Relaxed structures: amorphous Si50Al31B19 oxide

A learned potential made each cell by melting and quenching, and DFT then relaxed it at 0 K.

A cell of the glass, with its volume free (Al11B7O63Si18), relaxed in r2SCAN+rVV10:
99
Lattice="10.9389 0 0 0 10.9389 0 0 0 10.9389" pbc="T T T"
O 4.52 7.845 0.321
O 9.818 0.383 0.429
Al 4.127 9.664 0.372
O 0.233 2.227 0.783
O 0.348 6.566 0.788
Si 6.064 7.93 0.913
O 0.808 9.152 1.001
O 3.922 5.316 1.08
Si 10.615 8.017 1.064
O 6.504 1.444 1.267
B 10.125 1.451 1.253
Si 0.506 3.737 1.259
Si 3.501 3.807 1.344
O 5.815 9.538 1.317
O 2.928 10.057 1.566
B 1.593 10.04 1.67
O 1.958 3.844 1.953
O 10.135 4.3 1.981
O 6.474 6.93 2.053
Al 6.667 10.855 2.137
O 9.355 1.746 2.307
O 4.55 3.112 2.396
O 0.947 0.051 2.474
Si 5.969 2.368 2.489
O 9.894 7.823 2.492
Al 8.907 3.339 2.837
O 7.162 3.29 3.013
O 7.807 10.232 3.213
O 5.582 0.93 3.424
B 1.068 0.51 3.727
Al 6.634 6.37 3.675
O 1.148 8.063 3.842
O 8.122 5.546 4.005
Si 10.553 7.626 3.978
O 4.122 8.474 3.998
O 0.644 1.752 4.075
O 5.267 5.678 4.477
Al 2.519 8.772 4.515
O 9.672 3.589 4.557
O 10.597 6.103 4.567
O 6.765 8.009 4.577
Al 8.082 9.291 4.583
O 1.649 10.589 4.682
O 9.55 8.457 4.933
Si 5.427 0.641 5.041
Si 9.325 5.219 4.982
Si 5.262 8.457 5.141
Si 0.001 2.693 5.221
O 5.535 10.022 5.507
O 4.079 1.241 5.61
O 6.808 1.258 5.636
O 1.062 3.807 5.679
Si 4.675 5.832 5.963
O 3.056 5.554 6.06
O 8.21 10.305 6.19
O 4.928 7.428 6.347
O 2.568 9.028 6.262
Si 1.496 10.19 6.337
O 10.359 1.787 6.399
B 7.505 0.527 6.533
O 9.033 5.282 6.558
Si 2.137 4.423 6.755
O 0.035 9.802 6.759
O 5.427 4.82 6.976
Al 3.308 1.591 7.097
O 1.771 0.626 7.22
O 3.018 3.23 7.335
Al 9.407 9.672 7.425
O 8.15 3.12 7.653
O 7.483 0.863 7.852
Al 0.146 1.224 7.87
Si 8.565 4.66 7.979
O 1.249 4.972 8.015
B 7.892 2.055 8.435
O 8.662 8.442 8.372
O 4.086 1.049 8.561
Si 5.763 4.762 8.577
O 9.917 0.087 8.668
O 7.301 5.354 8.665
O 0.478 2.547 8.906
O 9.805 4.701 9.013
O 5.766 3.228 9.148
Si 0.369 4.121 9.065
O 4.78 5.736 9.337
B 4.052 10.922 9.461
O 3.487 9.736 9.578
O 8.344 1.908 9.732
Si 8.275 8.597 9.93
Si 8.969 0.429 10.025
Al 4.724 2.135 9.99
O 7.886 10.182 10.144
O 2.184 6.554 10.189
O 4.745 0.415 10.606
Al 3.848 6.323 10.624
O 7.027 7.795 10.552
O 0.833 4.569 10.654
B 1.183 6.037 10.839
O 9.577 8.276 10.818
O 3.531 2.917 10.935

A cell of the glass, with its volume free (Al11B7O63Si18), relaxed in r2SCAN+rVV10:
99
Lattice="11.0705 0 0 0 11.0705 0 0 0 11.0705" pbc="T T T"
O 5.456 1.849 0.294
O 1.898 5.713 0.35
O 2.672 8.377 0.475
O 8.893 1.395 0.592
O 6.783 5.833 0.555
O 2.946 3.225 0.843
O 1.193 10.707 0.818
B 10.176 1.917 0.886
B 5.519 1.036 1.382
O 6.24 10.989 1.465
O 5.325 7.974 1.636
Si 6.472 6.74 1.818
O 10.643 1.65 2.131
Al 3.415 8.203 2.066
Al 0.929 0.649 2.194
Si 3.469 2.671 2.226
Al 5.638 9.614 2.315
O 4.647 1.466 2.415
O 3.876 9.939 2.4
O 7.701 7.601 2.459
O 2.336 1.631 2.758
O 3.445 6.556 2.82
O 5.935 5.714 2.987
O 3.969 3.879 3.155
Al 3.305 0.204 3.427
Si 4.437 5.392 3.412
O 10.089 7.44 3.539
O 1.454 10.628 3.514
O 2.223 8.418 3.632
Si 8.539 7.892 3.828
O 5.888 9.438 3.99
O 9.846 4.861 4.057
B 1.404 9.409 4.119
O 1.222 5.978 4.344
O 8.41 9.43 4.346
Si 10.736 6.203 4.41
Al 2.635 6.907 4.54
O 8.496 2.588 4.815
O 6.958 0.615 4.906
O 4.099 5.746 4.969
Si 6.992 10.058 4.97
O 3.518 0.414 5.122
O 7.951 6.962 5.054
Si 9.447 3.799 5.222
O 0.69 9.2 5.254
O 10.792 3.212 5.822
Si 7.732 1.628 5.9
O 2.113 2.227 5.857
O 10.35 6.551 5.97
B 2.854 1.101 6.092
O 3.231 7.641 6.207
Si 8.78 6.315 6.289
O 8.538 4.681 6.356
O 6.715 9.718 6.49
Al 4.508 6.288 6.605
B 0.733 9.582 6.57
O 8.8 0.729 6.766
Si 1.005 3.026 6.774
O 6.933 2.553 6.947
O 1.524 4.53 7.115
B 3.007 8.692 7.067
O 10.902 10.385 7.132
O 5.809 7.169 7.159
O 1.8 9.203 7.336
O 2.856 0.635 7.389
Al 5.867 8.797 7.628
O 4.023 5.06 7.675
O 8.527 6.889 7.741
O 4.074 9.393 7.737
Si 9.53 10.838 7.806
O 0.589 2.228 8.089
Al 7.575 3.674 8.152
Si 2.531 5.05 8.274
O 8.788 9.516 8.322
Si 3.59 10.899 8.537
O 9.085 3.318 8.824
O 2.183 6.544 8.826
B 7.964 6.525 8.913
O 4.804 0.783 9.007
O 7.205 5.368 8.978
O 9.762 0.613 9.261
Al 10.446 2.422 9.284
O 6.372 9.106 9.252
O 6.195 3.262 9.443
O 2.426 3.976 9.496
O 7.25 0.871 9.644
Si 7.93 8.972 9.606
Si 5.883 1.689 9.804
O 2.733 10.431 9.8
O 8.176 7.395 9.945
O 0.742 8.582 10.157
Al 6.051 4.917 10.323
Al 1.736 7.127 10.409
Si 8.558 0.425 10.458
O 4.414 5.086 10.804
Si 1.748 9.641 10.848
O 8.432 9.926 10.833
Si 2.902 4.539 10.942
O 10.882 2.505 10.969

A cell of the glass, with its volume free (Al11B7O63Si18), relaxed in r2SCAN+rVV10:
99
Lattice="10.9715 0 0 0 10.9715 0 0 0 10.9715" pbc="T T T"
Al 0.446 4.873 0.225
Si 4.635 4.177 0.277
O 9.872 5.852 0.313
O 4.789 2.563 0.43
O 8.969 0.594 0.547
O 4.402 10.947 0.593
O 7.459 3.719 0.747
O 1.39 8.823 0.821
O 7.228 9.496 1.142
O 0.015 3.513 1.226
Si 4.998 1.271 1.325
O 0.952 6.168 1.342
Al 7.462 7.755 1.34
O 3.582 7.006 1.394
B 0.688 9.631 1.466
Si 7.854 10.891 1.518
O 6.676 1.149 1.557
O 4.914 4.783 1.725
Si 10.334 6.557 1.945
Al 2.047 7.515 1.987
O 9.015 7.476 2.062
Al 7.49 2.823 2.191
B 10.066 3.637 2.165
O 6.153 7.053 2.166
Si 4.726 6.331 2.289
O 10.937 10.223 2.33
O 9.149 2.805 2.627
O 4.369 1.525 2.798
O 10.05 5.042 2.857
O 0.249 7.54 3.046
O 8.337 10.936 3.075
O 2.576 8.587 3.305
O 6.462 2.958 3.589
Al 10.725 9.075 3.703
O 4.196 6.113 3.8
Si 5.071 2.338 4.019
B 8.287 10.236 4.225
O 9.094 9.118 4.42
Si 10.063 5.13 4.568
O 4.103 3.387 4.816
O 0.622 5.501 4.927
O 9.047 6.268 4.916
Si 2.406 8.809 4.86
O 0.894 9.659 4.959
O 5.28 1.09 5.146
O 9.734 3.675 5.143
O 2.363 1.251 5.236
Al 4.312 5.19 5.217
O 7.465 10.539 5.248
Al 8.614 7.756 5.633
O 3.451 9.764 5.583
O 10.415 1.122 5.684
O 2.238 7.439 5.711
Al 0.957 0.296 5.828
O 6.939 7.748 5.904
Al 2.591 2.964 5.996
Al 3.748 0.413 6.05
Si 6.496 0.471 6.109
Si 1.567 6.028 6.124
Si 10.404 2.657 6.233
O 2.786 4.908 6.177
O 5.544 5.804 6.22
O 0.943 3.107 6.525
B 5.883 7.093 6.455
O 9.81 8.148 6.828
O 7.244 1.614 6.892
O 5.482 10.549 7.035
O 3.738 1.947 7.089
O 5.096 7.848 7.356
O 0.704 6.305 7.474
O 1.502 10.919 7.462
O 9.477 2.787 7.572
Si 10.729 7.531 7.986
Si 5.714 9.177 8.021
Si 8.212 1.993 8.154
O 7.264 9.026 8.341
B 3.613 2.08 8.456
O 0.658 8.704 8.649
O 2.927 3.173 8.825
O 8.688 0.632 8.872
Si 1.165 10.231 8.884
O 9.588 7.021 9.085
O 4.147 1.118 9.236
O 7.282 2.776 9.194
Al 8.341 8.311 9.435
O 4.954 9.57 9.386
O 8.359 5.034 9.615
B 2.357 4.005 9.75
O 1.073 4.383 9.683
O 0.147 0.199 9.776
O 2.484 10.19 9.812
Si 3.982 10.679 10.009
Si 9.538 0.006 10.093
O 5.682 4.645 10.096
Si 7.212 4.061 10.175
B 8.901 6.149 10.247
O 9.343 9.415 10.222
O 7.839 7.129 10.657
O 3.108 4.478 10.802

A cell of the glass, with its volume free (Al11B7O63Si18), relaxed in r2SCAN+rVV10:
99
Lattice="11.0624 0 0 0 11.0624 0 0 0 11.0624" pbc="T T T"
O 8.076 1.528 0.114
O 0.403 5.168 0.228
O 7.467 7.374 0.179
O 10.798 10.356 0.277
O 4.191 0.213 0.428
Al 7.921 3.463 0.627
Si 1.45 6.267 0.823
Al 6.864 6.53 1.548
O 7.642 4.908 1.634
O 0.558 7.386 1.602
Si 7.833 0.987 1.651
O 5.125 6.244 1.689
O 6.415 0.24 1.827
Si 4.796 0.215 1.906
O 2.481 5.675 1.909
Al 10.603 10.595 1.943
O 4.181 3.755 2.004
O 8.995 0.077 2.22
O 7.87 2.537 2.23
Si 4.012 5.345 2.391
O 0.794 0.444 2.72
O 4.369 1.532 2.736
O 4.204 10.008 2.718
B 4.788 2.822 2.767
O 7.377 7.274 3.052
Si 0.679 7.858 3.136
Al 7.503 4.067 3.217
O 10.655 9.155 3.205
O 2.162 8.435 3.392
O 5.824 3.198 3.634
Si 3.467 9.236 3.917
O 10.702 2.423 4.009
O 4.056 5.359 4.035
Si 0.345 1.002 4.15
O 8.935 4.271 4.133
O 0.199 6.713 4.157
B 7.025 6.764 4.227
O 6.694 5.398 4.335
B 10.095 9.669 4.455
O 4.5 8.22 4.615
O 10.332 10.955 4.767
Si 10.095 3.586 4.937
Al 5.645 4.163 5.125
B 0.769 5.843 5.09
O 2.986 10.187 5.129
O 1.515 1.245 5.239
O 9.402 8.78 5.218
O 0.193 4.636 5.359
O 6.883 7.535 5.379
Al 3.483 5.637 5.664
O 1.898 6.202 5.728
Si 2.723 0.466 5.949
Si 5.444 7.998 5.918
O 6.815 3.326 6.117
O 4.225 4.11 6.22
B 10.192 8.281 6.229
O 3.967 1.349 6.3
O 9.494 2.88 6.319
O 0.372 8.838 6.288
O 4.747 6.605 6.557
Si 8.143 3.53 6.944
O 9.834 7.309 7.099
O 5.416 9.096 7.057
O 8.535 5.076 7.189
Al 3.927 2.751 7.332
O 2.029 10.915 7.396
Al 1.334 9.199 7.618
O 2.288 2.833 7.893
Si 8.928 6.369 8.041
Al 4.999 6.037 8.253
O 2.246 7.99 8.298
O 7.821 2.787 8.464
B 1.11 2.967 8.479
O 6.2 4.881 8.479
O 5.062 2.51 8.617
O 7.657 7.205 8.592
O 0.397 1.762 8.735
O 3.352 5.55 8.668
Si 1.381 0.481 8.825
Al 5.267 9.198 8.796
O 0.489 4.1 8.892
O 0.463 10.12 8.945
Si 6.257 3.418 9.122
O 9.342 0.302 9.242
O 4.635 7.532 9.242
Si 3.01 7.006 9.28
O 4.043 10.272 9.321
O 9.767 5.891 9.362
Al 8.893 1.886 9.677
O 6.741 9.406 9.652
O 9.313 8.759 9.842
Si 7.755 8.204 9.92
Si 10.109 10.142 9.923
O 2.387 0.681 10.042
Si 10.569 4.674 10.039
B 3.601 0.012 10.287
O 9.481 3.49 10.526
O 6.529 3.504 10.671
O 2.278 6.994 10.708

A cell of the glass, with its volume free (Al12B6O63Si18), relaxed in r2SCAN+rVV10:
99
Lattice="11.2368 0 0 0 11.2368 0 0 0 11.2368" pbc="T T T"
O 2.986 4.448 0.053
O 6.115 8.967 0.28
O 2.056 2.303 0.529
B 0.543 10.301 0.614
Si 6.867 5.326 0.688
Al 3.726 5.957 0.675
Si 0.534 1.749 0.759
B 3.023 3.211 0.761
O 0.332 9.072 1.189
O 0.579 0.22 1.315
O 5.414 5.952 1.262
B 6.479 9.273 1.527
O 4.045 3.034 1.63
O 11.047 2.628 1.868
O 7.693 4.651 1.915
O 6.49 10.417 2.196
O 3.309 6.54 2.296
O 6.893 8.023 2.311
O 1.14 5.104 2.38
O 9.656 8.072 2.7
Si 11.194 8.65 2.711
O 4.018 0.554 2.807
Al 5.003 7.29 2.772
Al 11.17 3.974 2.862
Si 4.034 2.115 3.015
O 4.438 8.87 3.034
Si 1.952 6.257 3.137
B 8.233 4.817 3.182
Al 5.065 10.466 3.247
O 0.978 7.526 3.315
Si 8.183 7.848 3.309
O 9.569 4.41 3.491
O 0.116 9.94 3.623
O 7.999 6.25 3.746
O 5.436 2.516 3.783
O 2.819 2.725 3.868
O 7.449 4.137 4.343
O 5.252 6.429 4.307
O 0.375 3.802 4.635
O 2.558 5.613 4.563
O 7.902 8.679 4.643
Al 2.072 3.843 4.892
B 0.261 10.369 4.901
O 5.586 10.747 4.93
Si 6.253 3.171 4.959
Al 6.719 5.738 4.982
Al 9.959 3.918 5.259
O 1.505 10.781 5.317
Al 4.09 5.554 5.633
O 5.535 4.45 5.698
O 10.442 10.352 5.722
O 9.645 2.396 5.972
O 6.824 2.223 6.112
Al 7.317 8.442 6.207
O 9.485 5.184 6.315
O 3.003 4.064 6.378
O 7.384 6.648 6.427
Si 5.211 10.523 6.436
Si 2.182 0.008 6.697
O 2.232 1.627 6.73
O 5.669 8.912 6.796
O 3.662 10.631 6.798
O 4.541 6.555 6.943
Al 9.614 10.587 7.145
B 9.799 2.059 7.272
O 8.364 9.278 7.35
Si 8.532 5.838 7.393
O 6.095 0.163 7.496
Si 6.159 1.789 7.54
O 4.644 2.326 7.516
Si 3.115 2.801 7.454
O 9.311 0.878 7.765
Si 4.999 7.733 7.894
O 1.381 10.678 7.987
O 10.473 2.909 8.138
O 9.325 6.998 8.208
O 7.717 4.848 8.355
O 10.434 9.521 8.461
O 3.681 8.328 8.587
Si 9.115 8.521 8.661
O 6.919 2.416 8.808
O 2.545 3.128 8.879
O 2.377 5.911 8.874
O 6.195 7.522 8.931
Si 0.739 9.71 9.087
O 1.246 8.214 9.25
Si 2.634 7.385 9.429
Si 7.528 3.733 9.547
Al 1.935 4.484 9.732
Si 10.499 3.126 9.758
O 8.446 8.807 10.031
O 0.261 4.331 10.107
O 8.965 3.444 10.205
Al 6.991 7.93 10.457
O 0.704 10.419 10.497
O 10.981 1.804 10.578
O 6.538 4.213 10.753
O 3.206 7.241 10.921
O 7.641 6.51 11.211

A cell of the glass, with its volume free (Al11B7O63Si18), relaxed in r2SCAN+rVV10:
99
Lattice="11.2787 0 0 0 11.2787 0 0 0 11.2787" pbc="T T T"
B 4.803 4.147 0.019
O 6.455 6.574 0.143
O 8.491 3.668 0.305
O 10.142 1.625 0.366
Al 7.759 7.842 0.354
B 0.199 4.593 0.632
O 7.551 9.659 0.611
O 7.687 1.155 0.855
Si 8.807 2.303 1.102
O 3.399 0.721 1.235
O 0.577 3.468 1.311
O 5.207 4.576 1.303
O 0.351 5.799 1.314
Si 10.939 7.225 1.334
O 9.225 7.236 1.629
Al 6.078 6.218 1.96
O 6.608 8.007 2.031
Si 6.667 9.643 2.114
O 5.286 10.454 2.112
O 0.465 8.068 2.411
Si 4.274 0.409 2.523
O 9.174 2.536 2.639
O 2.718 3.769 2.689
B 0.251 9.393 2.749
O 1.303 10.229 2.682
Si 1.245 3.166 2.764
Al 4.237 4.431 2.778
O 7.509 5.617 2.771
O 1.249 1.58 3.011
O 5.102 1.749 3
O 4.756 6.121 3.145
Si 8.767 6.497 3.121
O 10.294 9.772 3.105
O 7.553 10.145 3.326
O 10.132 5.819 3.597
Si 1.662 0.173 3.698
O 3.3 0.069 3.783
O 0.464 3.828 4.017
Al 8.933 9.449 4.046
Si 8.829 2.434 4.212
O 5.027 3.97 4.342
O 8.538 7.659 4.311
O 7.234 2.348 4.356
Si 5.657 2.442 4.358
Si 10.561 4.665 4.69
O 9.658 1.284 4.901
O 9.202 3.841 4.911
Al 4.955 5.826 4.91
O 0.913 11.243 5.099
O 3.409 6.404 5.454
O 5.172 1.709 5.7
O 6.413 6.179 5.703
O 9.364 10.064 5.655
Al 10.63 0.201 5.784
Al 7.661 7.278 5.937
O 10.946 5.258 6.11
O 7.133 8.874 6.294
O 3.092 8.97 6.311
Si 2.671 7.383 6.477
O 1.058 7.505 6.547
O 7.34 0.254 6.559
Si 8.057 10.093 6.702
Si 5.815 0.747 6.804
O 4.952 10.673 6.881
Al 10.909 6.696 6.977
O 9.019 7.027 7.197
Si 3.577 10.045 7.396
O 10.627 0.267 7.528
O 2.595 0.003 7.866
O 3.22 6.867 7.951
O 5.708 1.506 8.228
O 8.719 9.836 8.162
Si 10.063 10.602 8.658
O 10.781 6.998 8.813
O 3.825 9.267 8.807
Si 9.053 6.723 8.884
B 2.784 0.625 9.056
O 8.766 5.19 9.087
O 11.207 9.561 9.151
B 5.471 0.703 9.313
Si 3.363 7.793 9.251
O 9.696 2.389 9.404
O 4.116 0.622 9.716
Si 0.307 8.133 9.778
O 6.402 0.002 9.938
O 1.949 1.247 9.899
O 1.875 7.859 9.927
O 9.43 0.079 10.027
O 8.43 7.69 9.994
Al 9.447 3.98 10.14
B 9.882 1.465 10.326
O 5.058 5.027 10.266
O 4.527 7.328 10.277
B 5.368 6.309 10.586
O 10.972 4.618 10.676
Al 7.759 11.185 10.962
Al 3.25 1.579 11.072
O 4.094 3.052 11.109
O 10.9 8.019 11.214
